Relaxed structures: Cmcm TiSi2(010) on I41/amd Mo2N(101)

8 cells of TiSi2(010) on 5 of Mo2N(101), with [10-2] along [1-3-1]; the film is strained by −1.7% and −3.2% in the plane and +1.6% along its normal. The learned potential PET-MAD placed the film on the substrate, for up to three pairs of terminations. DFT then relaxed up to 6 Å on each side of the interface, with the rest of the substrate held and the rest of the film rigid, and the same atoms of each slab alone.

The interface (80 Mo, 40 N, 64 Si and 32 Ti atoms), relaxed in r2SCAN+rVV10:
216
Lattice="6.3829 4.4924 0 -8.5105 8.9848 0 0 0 40.96" pbc="T T F"
N 2.12 1.973 6.662
N -4.263 6.466 6.662
N -0.008 6.466 6.662
N 4.248 6.466 6.662
N -2.135 10.958 6.662
Mo -0.005 1.972 6.887
Mo -2.133 6.464 6.887
Mo 2.123 6.464 6.887
Mo -4.26 10.957 6.887
Mo -0.005 10.957 6.887
N -0.007 0.134 7.537
N -2.134 4.626 7.537
N 2.121 4.626 7.537
N -4.262 9.119 7.537
N -0.007 9.119 7.537
Mo -4.259 4.707 7.704
Mo -0.004 4.707 7.704
Mo 4.252 4.707 7.704
Mo -6.386 9.199 7.704
Mo -2.131 9.199 7.704
Mo -2.125 2.884 8.537
Mo 2.13 2.884 8.537
Mo -4.253 7.376 8.537
Mo 0.003 7.376 8.537
Mo -2.125 11.869 8.537
Mo -0.001 1.282 9.413
Mo -2.129 5.774 9.413
Mo 2.127 5.774 9.413
Mo -4.256 10.267 9.413
Mo -0.001 10.267 9.413
Mo 0 4.1 10.342
Mo 4.255 4.1 10.342
Mo -6.383 8.593 10.342
Mo -2.128 8.593 10.342
Mo 2.127 8.593 10.342
N -2.134 3.945 10.435
N 2.122 3.945 10.435
N -4.261 8.438 10.435
N -0.006 8.438 10.435
N -2.134 12.93 10.435
N -0.004 2.214 11.316
N -2.132 6.706 11.316
N 2.124 6.706 11.316
N -4.259 11.199 11.316
N -0.004 11.199 11.316
Mo 2.128 2.106 11.399
Mo -4.255 6.599 11.399
Mo 0 6.599 11.399
Mo 4.255 6.599 11.399
Mo -2.128 11.091 11.399
Mo 0 0.364 12.336
Mo -2.128 4.856 12.336
Mo 2.128 4.856 12.336
Mo -4.255 9.349 12.336
Mo 0 9.349 12.336
Mo 0 3.31 13.167
Mo 4.255 3.31 13.167
Mo -6.383 7.802 13.167
Mo -2.128 7.802 13.167
Mo 2.128 7.802 13.167
Mo 2.128 1.567 14.104
Mo -4.255 6.06 14.104
Mo 0 6.06 14.104
Mo 4.255 6.06 14.104
Mo -2.128 10.552 14.104
N 0 1.47 14.157
N -2.128 5.962 14.157
N 2.128 5.962 14.157
N -4.255 10.454 14.157
N 0 10.454 14.157
Mo -2.128 4.122 15.146
Mo 2.128 4.122 15.146
N 0 4.22 15.094
N 4.255 4.22 15.094
Mo -4.255 8.614 15.146
Mo 0 8.614 15.146
N -6.383 8.712 15.094
N -2.128 8.712 15.094
N 2.128 8.712 15.094
Mo -2.128 13.106 15.146
Mo -2.103 6.873 16.047
Mo -4.242 11.365 16.041
Mo -0.001 2.361 16.067
Mo -6.389 6.889 16.142
Mo 2.13 6.888 16.111
Mo -4.238 5.256 16.919
Mo 4.265 5.348 16.885
Mo 0.011 5.384 16.858
Mo -6.375 9.685 16.925
Mo -2.165 9.851 16.884
Mo -2.116 3.534 17.838
Mo 2.112 3.47 17.781
Mo -2.121 12.54 17.801
N -0.006 3.594 17.891
N 4.245 3.575 17.902
Mo -4.253 8.057 17.859
N -2.143 8.082 17.925
Mo -0.019 8.112 17.85
N 2.129 7.932 17.995
N -6.377 7.912 18.092
Mo 0.02 1.671 18.705
Mo -2.125 6.146 18.732
Mo -4.238 10.653 18.724
N 2.09 1.601 18.813
N -4.284 6.137 18.808
N 0.019 6.234 18.785
N 4.243 6.184 18.851
N -2.095 10.77 18.863
Mo 2.103 6.075 19.01
Mo -0.006 10.568 19.156
Mo -0.036 4.375 19.872
Mo 4.131 4.354 19.857
Mo 2.231 8.822 19.936
Mo -2.159 8.907 19.887
Mo -6.166 8.9 20.075
Mo 2.09 2.811 20.445
Mo -4.076 7.122 20.54
Mo -0.177 7.3 20.536
Mo -1.857 2.698 20.596
Mo -2.248 11.859 20.676
Si -2.061 5.207 21.21
Si -4.206 10.442 21.166
Si 1.81 5.026 21.572
Si -6.184 6.873 21.711
Si 5.404 5.189 21.842
Si -2.246 7.616 22.117
Si 1.17 8.317 22.253
Si -6.335 10.321 22.332
Ti 0.192 2.892 22.788
Ti 3.725 3.401 22.858
Ti 3.125 6.791 22.884
Ti -3.865 5.735 22.985
Ti -0.27 6.186 22.951
Ti -4.419 8.81 23.023
Ti -0.927 9.545 22.984
Ti -7.71 8.401 23.052
Si -1.523 2.558 24.836
Si 1.942 3.109 24.843
Si 0.452 1.157 24.909
Si -3.519 3.969 24.901
Si -0.055 4.507 24.877
Si 3.414 5.071 24.864
Si -2.056 5.907 24.902
Si 1.432 6.472 24.897
Si -0.604 7.87 24.946
Si -2.615 9.26 24.915
Si 0.826 9.84 24.937
Si -4.577 10.661 24.892
Si -3.131 12.631 24.902
Si -4.089 7.286 25.011
Si -6.07 8.685 24.987
Si -1.162 11.217 24.976
Ti -1.789 4.22 26.928
Ti 1.666 4.78 26.921
Ti 5.11 5.349 26.929
Ti 1.132 8.149 26.944
Ti -6.322 10.409 26.932
Ti -5.796 7.02 27
Ti -2.327 7.584 26.965
Ti -2.873 10.953 26.971
Si 0.196 2.816 27.546
Si 3.653 3.378 27.546
Si -3.794 5.624 27.546
Si -0.336 6.185 27.546
Si 3.121 6.747 27.546
Si -7.783 8.432 27.546
Si -4.326 8.993 27.546
Si -0.868 9.555 27.546
Si -1.533 2.532 29.138
Si 1.924 3.094 29.138
Si -2.065 5.902 29.138
Si 1.392 6.463 29.138
Si -6.054 8.709 29.138
Si -2.597 9.271 29.138
Si 0.86 9.833 29.138
Si -3.129 12.64 29.138
Ti 0.462 1.127 29.738
Ti -3.527 3.935 29.738
Ti -0.07 4.497 29.738
Ti 3.388 5.058 29.738
Ti -4.059 7.305 29.738
Ti -0.602 7.866 29.738
Ti -4.591 10.674 29.738
Ti -1.134 11.235 29.738
Si -1.798 4.22 31.738
Si 1.659 4.782 31.738
Si 5.116 5.343 31.738
Si -5.788 7.028 31.738
Si -2.33 7.589 31.738
Si 1.127 8.151 31.738
Si -6.32 10.397 31.738
Si -2.862 10.959 31.738
Si 0.196 2.814 31.767
Si 3.653 3.376 31.767
Si -3.793 5.622 31.767
Si -0.336 6.184 31.767
Si 3.122 6.745 31.767
Si -7.782 8.43 31.767
Si -4.325 8.991 31.767
Si -0.868 9.553 31.767
Ti -1.534 2.534 33.724
Ti 1.923 3.095 33.724
Ti -2.066 5.903 33.724
Ti 1.392 6.464 33.724
Ti -6.055 8.711 33.724
Ti -2.598 9.272 33.724
Ti 0.86 9.834 33.724
Ti -3.13 12.642 33.724
Si 0.461 1.129 34.376
Si -3.528 3.937 34.376
Si -0.07 4.499 34.376
Si 3.387 5.06 34.376
Si -4.06 7.306 34.376
Si -0.602 7.868 34.376
Si -4.592 10.676 34.376
Si -1.134 11.237 34.376

The strained slab of Cmcm TiSi2(010) alone (64 Si and 32 Ti atoms), relaxed in r2SCAN+rVV10:
96
Lattice="6.3829 4.4924 0 -8.5105 8.9848 0 0 0 25.6" pbc="T T F"
Si -1.723 4.14 6.838
Si 1.735 4.702 6.838
Si 5.192 5.263 6.838
Si -5.712 6.948 6.838
Si -2.254 7.509 6.838
Si 1.203 8.071 6.838
Si -6.244 10.317 6.838
Si -2.786 10.879 6.838
Ti 0.272 2.736 7.408
Ti 3.729 3.298 7.408
Ti -3.717 5.544 7.407
Ti -0.26 6.106 7.408
Ti 3.197 6.667 7.407
Ti -7.707 8.352 7.407
Ti -4.249 8.913 7.407
Ti -0.792 9.475 7.407
Si 0.538 1.052 9.392
Si -1.457 2.457 9.371
Si 2.001 3.018 9.371
Si -3.452 3.86 9.392
Si 0.005 4.421 9.392
Si 3.463 4.983 9.392
Si -1.989 5.826 9.371
Si 1.469 6.388 9.371
Si -3.984 7.229 9.391
Si -0.526 7.791 9.392
Si -5.978 8.634 9.371
Si -2.521 9.195 9.371
Si 0.937 9.757 9.371
Si -4.515 10.598 9.392
Si -1.058 11.16 9.392
Si -3.052 12.565 9.371
Ti -1.724 4.142 11.393
Ti 1.734 4.704 11.393
Ti 5.191 5.265 11.393
Ti -5.713 6.95 11.393
Ti -2.256 7.511 11.393
Ti 1.202 8.073 11.393
Ti -6.245 10.319 11.393
Ti -2.787 10.881 11.393
Si 0.271 2.739 12.01
Si 3.728 3.3 12.01
Si -3.718 5.546 12.01
Si -0.261 6.108 12.01
Si 3.196 6.67 12.01
Si -7.708 8.354 12.01
Si -4.25 8.916 12.01
Si -0.793 9.477 12.01
Si -1.458 2.455 13.602
Si 1.999 3.017 13.602
Si -1.99 5.824 13.602
Si 1.468 6.386 13.602
Si -5.979 8.632 13.602
Si -2.522 9.194 13.602
Si 0.936 9.755 13.602
Si -3.054 12.563 13.602
Ti 0.537 1.05 14.202
Ti -3.452 3.858 14.202
Ti 0.006 4.419 14.202
Ti 3.463 4.981 14.202
Ti -3.984 7.227 14.202
Ti -0.526 7.789 14.202
Ti -4.516 10.597 14.202
Ti -1.058 11.158 14.202
Si 0.271 2.737 16.231
Si 3.729 3.299 16.231
Si -1.723 4.143 16.202
Si 1.734 4.704 16.202
Si 5.192 5.266 16.202
Si -3.718 5.545 16.231
Si -0.261 6.106 16.231
Si 3.197 6.668 16.231
Si -5.712 6.95 16.202
Si -2.255 7.512 16.202
Si 1.202 8.074 16.202
Si -7.707 8.352 16.231
Si -4.25 8.914 16.231
Si -0.792 9.476 16.231
Si -6.244 10.32 16.202
Si -2.787 10.881 16.202
Ti -1.459 2.456 18.188
Ti 1.999 3.018 18.188
Ti -1.991 5.826 18.188
Ti 1.467 6.387 18.188
Ti -5.98 8.633 18.188
Ti -2.522 9.195 18.188
Ti 0.935 9.756 18.188
Ti -3.054 12.564 18.188
Si 0.537 1.052 18.841
Si -3.453 3.86 18.841
Si 0.005 4.421 18.841
Si 3.462 4.983 18.841
Si -3.984 7.229 18.841
Si -0.527 7.791 18.841
Si -4.516 10.598 18.841
Si -1.059 11.16 18.841

The interface (80 Mo, 40 N, 64 Si and 32 Ti atoms), relaxed in r2SCAN+rVV10:
216
Lattice="6.3829 4.4924 0 -8.5105 8.9848 0 0 0 40.32" pbc="T T F"
N 2.12 1.973 6.507
N -4.263 6.466 6.507
N -0.008 6.466 6.507
N 4.248 6.466 6.507
N -2.135 10.958 6.507
Mo -0.005 1.972 6.732
Mo -2.133 6.464 6.732
Mo 2.123 6.464 6.732
Mo -4.26 10.957 6.732
Mo -0.005 10.957 6.732
N -0.007 0.134 7.383
N -2.134 4.626 7.383
N 2.121 4.626 7.383
N -4.262 9.119 7.383
N -0.007 9.119 7.383
Mo -4.259 4.707 7.549
Mo -0.004 4.707 7.549
Mo 4.252 4.707 7.549
Mo -6.386 9.199 7.549
Mo -2.131 9.199 7.549
Mo -2.125 2.884 8.383
Mo 2.13 2.884 8.383
Mo -4.253 7.376 8.383
Mo 0.003 7.376 8.383
Mo -2.125 11.869 8.383
Mo -0.001 1.282 9.258
Mo -2.129 5.774 9.258
Mo 2.127 5.774 9.258
Mo -4.256 10.267 9.258
Mo -0.001 10.267 9.258
Mo 0 4.1 10.187
Mo 4.255 4.1 10.187
Mo -6.383 8.593 10.187
Mo -2.128 8.593 10.187
Mo 2.127 8.593 10.187
N -2.134 3.945 10.281
N 2.122 3.945 10.281
N -4.261 8.438 10.281
N -0.006 8.438 10.281
N -2.134 12.93 10.281
Mo 2.128 2.106 11.244
N -0.004 2.214 11.162
Mo -4.255 6.599 11.244
Mo 0 6.599 11.244
Mo 4.255 6.599 11.244
N -2.132 6.706 11.162
N 2.124 6.706 11.162
Mo -2.128 11.091 11.244
N -4.259 11.199 11.162
N -0.004 11.199 11.162
Mo 0 0.364 12.181
Mo -2.128 4.856 12.181
Mo 2.128 4.856 12.181
Mo -4.255 9.349 12.181
Mo 0 9.349 12.181
Mo 0 3.31 13.013
Mo 4.255 3.31 13.013
Mo -6.383 7.802 13.013
Mo -2.128 7.802 13.013
Mo 2.128 7.802 13.013
Mo 2.128 1.567 13.95
Mo -4.255 6.06 13.95
Mo 0 6.06 13.95
Mo 4.255 6.06 13.95
Mo -2.128 10.552 13.95
N 0 1.47 14.002
N -2.128 5.962 14.002
N 2.128 5.962 14.002
N -4.255 10.454 14.002
N 0 10.454 14.002
N 0 4.22 14.939
N 4.255 4.22 14.939
N -6.383 8.712 14.939
N -2.128 8.712 14.939
N 2.128 8.712 14.939
Mo -2.128 4.122 14.992
Mo 2.128 4.122 14.992
Mo -4.255 8.614 14.992
Mo 0 8.614 14.992
Mo -2.128 13.106 14.992
Mo -2.143 6.849 15.922
Mo 2.146 6.85 15.935
Mo -6.396 6.861 15.913
Mo -4.219 11.371 15.938
Mo 0.024 2.392 15.966
Mo -4.275 5.292 16.741
Mo -0.044 5.215 16.794
Mo 4.205 5.341 16.762
Mo -6.302 9.833 16.756
Mo -2.111 9.798 16.802
Mo -2.132 3.561 17.65
Mo 2.138 3.62 17.622
Mo -0.021 8.122 17.621
Mo -2.129 12.671 17.608
N -6.351 7.998 17.729
Mo -4.231 8.103 17.651
N -0.002 3.33 17.824
N 4.277 3.552 17.796
N -2.119 7.903 17.763
N 2.102 7.933 17.755
N 2.09 1.787 18.637
N -4.246 6.235 18.567
N -0.024 6.321 18.621
N 4.272 6.21 18.71
Mo -0.007 10.609 18.671
Mo -4.215 10.661 18.72
N -2.113 10.952 18.729
Mo -2.117 6.071 18.812
Mo 2.088 6.068 18.801
Mo -0.001 1.618 19.129
Mo 0.002 4.462 19.547
Mo -2.235 9.007 19.538
Mo -6.261 8.92 19.594
Mo 2.089 8.857 19.58
Mo 4.237 4.449 19.835
Mo 2.244 2.878 20.333
Mo -1.796 12.139 20.439
Mo -2.387 2.742 20.482
Mo -4.087 6.848 20.529
Mo -0.098 7.288 20.461
Si -4.341 9.341 21.09
Si -0.446 9.864 21.082
Si 0.063 3.085 21.589
Ti -1.769 4.997 21.941
Ti 1.727 5.368 21.9
Ti 5.208 5.515 22.233
Ti -5.853 7.398 22.278
Ti -2.237 8.138 22.267
Ti 1.402 8.665 22.279
Ti 2.082 1.54 22.372
Ti -2.962 11.076 22.36
Si 3.565 3.64 22.565
Si -0.207 6.755 22.873
Si 3.318 7.184 22.881
Si -3.745 6.245 22.959
Si -7.829 8.567 22.98
Si -1.095 3.027 23.996
Si 1.839 3.484 24.178
Si -5.936 9.024 24.337
Si -2.543 9.626 24.321
Si 0.823 10.243 24.319
Si 5.303 3.965 24.401
Si -1.949 6.388 24.387
Si 1.541 6.926 24.384
Ti -3.377 4.394 25.008
Ti 3.44 5.444 24.999
Ti 0.528 1.439 25.077
Ti 0.029 4.978 25.058
Ti -3.996 7.681 25.137
Ti -0.501 8.278 25.118
Ti -4.609 11.051 25.086
Ti -1.124 11.612 25.14
Si 2.238 1.794 27.048
Si -1.713 4.618 27.036
Si 1.737 5.18 27.047
Si 5.182 5.735 27.024
Si 3.209 7.15 27.035
Si 1.217 8.558 27.047
Si 0.264 3.209 27.052
Si 3.701 3.764 27.059
Si -3.717 6.019 27.084
Si -0.256 6.594 27.088
Si -5.732 7.413 27.06
Si -2.261 7.991 27.063
Si -7.728 8.809 27.093
Si -4.273 9.378 27.077
Si -0.807 9.948 27.094
Si -2.827 11.337 27.054
Ti -1.467 2.928 29.076
Ti 1.991 3.489 29.076
Ti 5.448 4.051 29.076
Ti -1.999 6.297 29.076
Ti 1.459 6.858 29.076
Ti -5.988 9.105 29.076
Ti -2.531 9.666 29.076
Ti 0.927 10.228 29.076
Si 0.527 1.524 29.73
Si -3.463 4.332 29.73
Si -0.005 4.893 29.73
Si 3.452 5.455 29.73
Si -3.994 7.701 29.73
Si -0.537 8.262 29.73
Si -4.526 11.07 29.73
Si -1.069 11.632 29.73
Si 2.252 1.802 31.346
Si -1.737 4.61 31.346
Si 1.72 5.171 31.346
Si 5.178 5.733 31.346
Si -5.726 7.417 31.346
Si -2.269 7.979 31.346
Si 1.188 8.54 31.346
Si -2.801 11.348 31.346
Ti 0.259 3.204 31.888
Ti 3.716 3.766 31.888
Ti -3.731 6.012 31.888
Ti -0.273 6.574 31.888
Ti 3.184 7.135 31.888
Ti -7.72 8.82 31.888
Ti -4.263 9.382 31.888
Ti -0.805 9.943 31.888
Si 0.522 1.523 33.949
Si -1.472 2.924 33.932
Si 1.985 3.486 33.932
Si 5.443 4.047 33.932
Si -3.467 4.331 33.949
Si -0.009 4.893 33.949
Si 3.448 5.454 33.949
Si -2.004 6.294 33.932
Si 1.453 6.855 33.932
Si -3.999 7.7 33.949
Si -0.541 8.262 33.949
Si -5.993 9.101 33.932
Si -2.536 9.663 33.932
Si 0.921 10.225 33.932
Si -4.531 11.07 33.949
Si -1.073 11.631 33.949

The strained slab of Cmcm TiSi2(010) alone (64 Si and 32 Ti atoms), relaxed in r2SCAN+rVV10:
96
Lattice="6.3829 4.4924 0 -8.5105 8.9848 0 0 0 25.6" pbc="T T F"
Si 3.743 3.751 6.218
Si -0.812 9.964 6.19
Ti 2.322 1.816 6.94
Ti 1.804 5.136 6.935
Ti 5.126 5.704 6.936
Ti -5.78 7.404 6.936
Ti -2.195 8.018 6.933
Ti 1.124 8.585 6.931
Ti -2.788 11.347 6.875
Ti -1.727 4.614 7.012
Si -0.239 6.566 7.295
Si 3.168 7.155 7.289
Si 0.283 3.193 7.397
Si -3.735 6.036 7.399
Si -7.734 8.828 7.427
Si -4.233 9.377 7.427
Si 2.181 3.488 8.829
Si 5.27 4.03 8.817
Si -2.345 9.685 8.82
Si 0.751 10.23 8.831
Si -1.49 2.943 8.972
Si -1.963 6.284 8.973
Si 1.466 6.859 8.956
Si -5.984 9.104 9.001
Ti 0.521 1.522 9.661
Ti -3.499 4.354 9.678
Ti 0.046 4.873 9.677
Ti 3.444 5.502 9.72
Ti -3.976 7.702 9.662
Ti -0.515 8.216 9.72
Ti -4.465 10.998 9.712
Ti -1.118 11.702 9.712
Si 2.266 1.802 11.654
Si 0.274 3.204 11.681
Si 3.727 3.764 11.682
Si -1.727 4.612 11.658
Si 1.734 5.169 11.668
Si 5.183 5.735 11.66
Si -3.729 6.021 11.682
Si -0.261 6.574 11.697
Si 3.189 7.144 11.697
Si -5.721 7.422 11.654
Si -2.254 7.982 11.661
Si 1.195 8.548 11.669
Si -7.721 8.831 11.693
Si -4.245 9.378 11.694
Si -0.798 9.953 11.681
Si -2.791 11.351 11.674
Ti -1.461 2.928 13.687
Ti 1.996 3.489 13.687
Ti 5.453 4.051 13.687
Ti -1.993 6.297 13.687
Ti 1.464 6.858 13.687
Ti -5.983 9.105 13.687
Ti -2.525 9.666 13.687
Ti 0.932 10.228 13.687
Si 0.532 1.524 14.341
Si -3.457 4.332 14.341
Si 0 4.893 14.341
Si 3.458 5.455 14.341
Si -3.989 7.701 14.341
Si -0.532 8.262 14.341
Si -4.521 11.07 14.341
Si -1.064 11.632 14.341
Si 2.258 1.802 15.956
Si -1.732 4.61 15.956
Si 1.726 5.171 15.956
Si 5.183 5.733 15.956
Si -5.721 7.417 15.956
Si -2.264 7.979 15.956
Si 1.194 8.54 15.956
Si -2.795 11.348 15.956
Ti 0.264 3.204 16.498
Ti 3.721 3.766 16.498
Ti -3.725 6.012 16.498
Ti -0.268 6.574 16.498
Ti 3.19 7.135 16.498
Ti -7.715 8.82 16.498
Ti -4.257 9.382 16.498
Ti -0.8 9.943 16.498
Si -1.467 2.924 18.543
Si 1.991 3.486 18.543
Si 5.448 4.047 18.543
Si -1.999 6.294 18.543
Si 1.459 6.855 18.543
Si -5.988 9.101 18.543
Si -2.53 9.663 18.543
Si 0.927 10.225 18.543
Si 0.528 1.523 18.559
Si -3.462 4.331 18.559
Si -0.004 4.893 18.559
Si 3.453 5.454 18.559
Si -3.993 7.7 18.559
Si -0.536 8.262 18.559
Si -4.525 11.07 18.559
Si -1.068 11.631 18.559

The interface (80 Mo, 40 N, 64 Si and 32 Ti atoms), relaxed in r2SCAN+rVV10:
216
Lattice="6.3829 4.4924 0 -8.5105 8.9848 0 0 0 40.32" pbc="T T F"
N 2.12 1.973 6.608
N -4.263 6.466 6.608
N -0.008 6.466 6.608
N 4.248 6.466 6.608
N -2.135 10.958 6.608
Mo -0.005 1.972 6.833
Mo -2.133 6.464 6.833
Mo 2.123 6.464 6.833
Mo -4.26 10.957 6.833
Mo -0.005 10.957 6.833
N -0.007 0.134 7.483
N -2.134 4.626 7.483
N 2.121 4.626 7.483
N -4.262 9.119 7.483
N -0.007 9.119 7.483
Mo -4.259 4.707 7.65
Mo -0.004 4.707 7.65
Mo 4.252 4.707 7.65
Mo -6.386 9.199 7.65
Mo -2.131 9.199 7.65
Mo -2.125 2.884 8.483
Mo 2.13 2.884 8.483
Mo -4.253 7.376 8.483
Mo 0.003 7.376 8.483
Mo -2.125 11.869 8.483
Mo -0.001 1.282 9.359
Mo -2.129 5.774 9.359
Mo 2.127 5.774 9.359
Mo -4.256 10.267 9.359
Mo -0.001 10.267 9.359
Mo 0 4.1 10.288
Mo 4.255 4.1 10.288
Mo -6.383 8.593 10.288
Mo -2.128 8.593 10.288
Mo 2.127 8.593 10.288
N -2.134 3.945 10.381
N 2.122 3.945 10.381
N -4.261 8.438 10.381
N -0.006 8.438 10.381
N -2.134 12.93 10.381
Mo 2.128 2.106 11.345
N -0.004 2.214 11.262
Mo -4.255 6.599 11.345
Mo 0 6.599 11.345
Mo 4.255 6.599 11.345
N -2.132 6.706 11.262
N 2.124 6.706 11.262
Mo -2.128 11.091 11.345
N -4.259 11.199 11.262
N -0.004 11.199 11.262
Mo 0 0.364 12.282
Mo -2.128 4.856 12.282
Mo 2.128 4.856 12.282
Mo -4.255 9.349 12.282
Mo 0 9.349 12.282
Mo 0 3.31 13.113
Mo 4.255 3.31 13.113
Mo -6.383 7.802 13.113
Mo -2.128 7.802 13.113
Mo 2.128 7.802 13.113
N 0 1.47 14.103
Mo 2.128 1.567 14.05
N -2.128 5.962 14.103
N 2.128 5.962 14.103
Mo -4.255 6.06 14.05
Mo 0 6.06 14.05
Mo 4.255 6.06 14.05
N -4.255 10.454 14.103
N 0 10.454 14.103
Mo -2.128 10.552 14.05
N 0 4.22 15.04
N 4.255 4.22 15.04
N -6.383 8.712 15.04
N -2.128 8.712 15.04
N 2.128 8.712 15.04
Mo -2.128 4.122 15.092
Mo 2.128 4.122 15.092
Mo -4.255 8.614 15.092
Mo 0 8.614 15.092
Mo -2.128 13.106 15.092
Mo -6.386 6.877 16.034
Mo -2.115 6.856 16.024
Mo 2.154 6.864 16.014
Mo -4.28 11.358 16.035
Mo 0.023 2.369 16.086
Mo -4.258 5.409 16.786
Mo -6.383 9.812 16.849
Mo -2.139 9.836 16.849
Mo -0.002 5.256 16.858
Mo 4.25 5.323 16.865
Mo -2.092 3.553 17.707
Mo -2.142 12.65 17.726
N 4.246 3.529 17.823
Mo 2.126 3.591 17.763
Mo -0.011 7.955 17.826
N 2.132 8.109 17.781
Mo -4.245 8.186 17.8
N 0.012 3.458 17.929
N -6.375 7.998 17.878
N -2.129 8.023 17.879
Mo 2.059 6.2 18.608
N -4.234 6.295 18.639
Mo -2.018 6.082 18.698
Mo -4.264 10.629 18.703
N 2.103 1.754 18.757
Mo -0.012 10.616 18.808
N -2.146 10.85 18.75
Mo -0.046 1.59 18.891
N 0.039 5.989 18.933
N 4.202 6.235 18.88
Mo -2.057 9.011 19.738
Mo 2.066 8.955 19.666
Mo -6.396 8.881 19.764
Mo 0.142 4.368 20.303
Mo 4.042 4.746 20.334
Mo -2.364 12.039 20.431
Mo -2.361 3.109 20.456
Mo -3.98 7.034 20.525
Mo -0.023 7.405 20.51
Mo 2.284 2.607 20.601
Si 2.101 4.497 22.149
Si -3.264 5.19 22.116
Si 1.788 7.703 22.15
Si -1.907 7.207 22.156
Si -7.125 7.908 22.19
Si -5.751 9.807 22.188
Si -2.327 10.355 22.219
Si -4.266 11.84 22.2
Si 0.598 2.336 22.289
Si 5.703 4.867 22.277
Si -0.338 9.118 22.291
Si -1.218 3.856 22.448
Si 0.133 5.819 22.386
Si 3.712 6.203 22.412
Si -3.827 8.58 22.447
Si -5.301 6.516 22.497
Ti 2.433 2.654 24.223
Ti 1.929 5.99 24.3
Ti -2.074 8.827 24.34
Ti 1.427 9.34 24.342
Ti -2.61 12.163 24.303
Ti -0.983 2.058 24.354
Ti -1.574 5.461 24.354
Ti -5.585 8.265 24.387
Si 0.447 4.048 24.949
Si 3.912 4.577 24.93
Si -3.565 6.865 24.898
Si -0.078 7.412 24.888
Si -7.534 9.662 24.926
Si -2.981 3.466 24.954
Si -4.084 10.221 24.955
Si -0.601 10.761 24.968
Si -1.276 3.764 26.55
Si 2.184 4.317 26.519
Si 5.638 4.874 26.523
Si -5.254 6.565 26.535
Si -1.811 7.129 26.498
Si 1.64 7.685 26.51
Si -5.812 9.942 26.53
Si -2.345 10.498 26.533
Ti 0.716 2.353 27.147
Ti -3.273 5.161 27.147
Ti 0.184 5.723 27.147
Ti 3.641 6.284 27.147
Ti -7.263 7.969 27.147
Ti -3.805 8.531 27.147
Ti -0.348 9.092 27.147
Ti -4.337 11.9 27.147
Si -1.013 2.074 29.141
Si 2.444 2.635 29.141
Si -3.009 3.478 29.144
Si 0.449 4.039 29.144
Si 3.906 4.601 29.144
Si -1.545 5.443 29.141
Si 1.912 6.005 29.141
Si -3.54 6.847 29.144
Si -0.083 7.409 29.144
Si -5.535 8.251 29.141
Si -2.077 8.812 29.141
Si 1.38 9.374 29.141
Si -7.53 9.655 29.144
Si -4.072 10.217 29.144
Si -0.615 10.778 29.144
Si -2.609 12.182 29.141
Ti -1.278 3.757 31.1
Ti 2.179 4.319 31.1
Ti 5.637 4.881 31.1
Ti -5.268 6.565 31.1
Ti -1.81 7.127 31.1
Ti 1.647 7.688 31.1
Ti -5.799 9.934 31.1
Ti -2.342 10.496 31.1
Si 0.716 2.353 31.841
Si -3.273 5.161 31.841
Si 0.184 5.723 31.841
Si 3.642 6.284 31.841
Si -7.262 7.969 31.841
Si -3.805 8.53 31.841
Si -0.348 9.092 31.841
Si -4.337 11.9 31.841
Si -1.014 2.072 33.586
Si 2.444 2.634 33.586
Si -1.545 5.442 33.586
Si 1.912 6.003 33.586
Si -5.535 8.249 33.586
Si -2.077 8.811 33.586
Si 1.38 9.373 33.586
Si -2.609 12.18 33.586
Ti -3.008 3.475 33.797
Ti 0.449 4.037 33.797
Ti 3.907 4.599 33.797
Ti -3.54 6.845 33.797
Ti -0.083 7.406 33.797
Ti -7.529 9.653 33.797
Ti -4.072 10.214 33.797
Ti -0.614 10.776 33.797
